Relaxed structures: Y2O3

Biaxial strain was applied to Y2O3 in the (001) plane. Positive strain is tensile. The atoms and the rest of the lattice relaxed, so that the only stress is the imposed one.

Y2O3 (Pnma), relaxed in r2SCAN (VASP):
{"group": "Pnma", "cell": {"a": 5.977, "b": 3.316, "c": 12.927}, "sites": [["O", "4c", 0.0256, 0.25, 0.6085], ["O", "4c", 0.1287, 0.25, 0.2193], ["O", "4c", 0.1386, 0.75, 0.9369], ["Y", "4c", 0.1821, 0.25, 0.8019], ["Y", "4c", 0.2405, 0.75, 0.5507]]}

Y2O3 (Pnma), -0.8% biaxial strain in the (001) plane, relaxed in r2SCAN (VASP):
{"group": "Pnma", "cell": {"a": 5.929, "b": 3.29, "c": 13.033}, "sites": [["O", "4c", 0.0251, 0.25, 0.6077], ["O", "4c", 0.1258, 0.25, 0.2193], ["O", "4c", 0.1385, 0.75, 0.9369], ["Y", "4c", 0.1841, 0.25, 0.803], ["Y", "4c", 0.2414, 0.75, 0.551]]}

Y2O3 (Pnma), -0.8% biaxial strain in the (001) plane, relaxed in PBEsol (VASP):
{"group": "Pnma", "cell": {"a": 5.888, "b": 3.271, "c": 12.907}, "sites": [["O", "4c", 0.0245, 0.25, 0.6085], ["O", "4c", 0.1262, 0.25, 0.2192], ["O", "4c", 0.1387, 0.75, 0.9366], ["Y", "4c", 0.1813, 0.25, 0.8021], ["Y", "4c", 0.2414, 0.75, 0.5508]]}

Y2O3 (Pnma), +0.8% biaxial strain in the (001) plane, relaxed in r2SCAN (VASP):
{"group": "Pnma", "cell": {"a": 6.025, "b": 3.343, "c": 12.823}, "sites": [["O", "4c", 0.026, 0.25, 0.6092], ["O", "4c", 0.1321, 0.25, 0.2192], ["O", "4c", 0.1385, 0.75, 0.9369], ["Y", "4c", 0.1796, 0.25, 0.8007], ["Y", "4c", 0.2396, 0.75, 0.5503]]}

Y2O3 (Pnma), +0.8% biaxial strain in the (001) plane, relaxed in PBEsol (VASP):
{"group": "Pnma", "cell": {"a": 5.982, "b": 3.323, "c": 12.701}, "sites": [["O", "4c", 0.0254, 0.25, 0.6099], ["O", "4c", 0.1323, 0.25, 0.2193], ["O", "4c", 0.1383, 0.75, 0.9367], ["Y", "4c", 0.1767, 0.25, 0.7998], ["Y", "4c", 0.2396, 0.75, 0.5499]]}

Y2O3 (Pnma), +1.6% biaxial strain in the (001) plane, relaxed in r2SCAN (VASP):
{"group": "Pnma", "cell": {"a": 6.073, "b": 3.369, "c": 12.722}, "sites": [["O", "4c", 0.0262, 0.25, 0.6098], ["O", "4c", 0.1357, 0.25, 0.2191], ["O", "4c", 0.1383, 0.75, 0.9369], ["Y", "4c", 0.1767, 0.25, 0.7994], ["Y", "4c", 0.2385, 0.75, 0.5496]]}

Y2O3 (Pnma), +1.6% biaxial strain in the (001) plane, relaxed in PBEsol (VASP):
{"group": "Pnma", "cell": {"a": 6.03, "b": 3.35, "c": 12.605}, "sites": [["O", "4c", 0.0256, 0.25, 0.6102], ["O", "4c", 0.136, 0.25, 0.2193], ["O", "4c", 0.1379, 0.75, 0.9367], ["Y", "4c", 0.1738, 0.25, 0.7986], ["Y", "4c", 0.2387, 0.75, 0.5493]]}

Y2O3 (Pnma), +1.6% biaxial strain in the (001) plane, other dimensions held, relaxed in r2SCAN (VASP):
{"group": "Pnma", "cell": {"a": 6.073, "b": 3.369, "c": 12.925}, "sites": [["O", "4c", 0.0291, 0.25, 0.6093], ["O", "4c", 0.1303, 0.25, 0.2194], ["O", "4c", 0.14, 0.75, 0.9373], ["Y", "4c", 0.1864, 0.25, 0.8016], ["Y", "4c", 0.241, 0.75, 0.5514]]}

Y2O3 (Pnma), +1.6% biaxial strain in the (001) plane, other dimensions held, relaxed in PBEsol (VASP):
{"group": "Pnma", "cell": {"a": 6.03, "b": 3.35, "c": 12.802}, "sites": [["O", "4c", 0.0287, 0.25, 0.6101], ["O", "4c", 0.1308, 0.25, 0.2193], ["O", "4c", 0.1397, 0.75, 0.937], ["Y", "4c", 0.1827, 0.25, 0.8005], ["Y", "4c", 0.241, 0.75, 0.551]]}
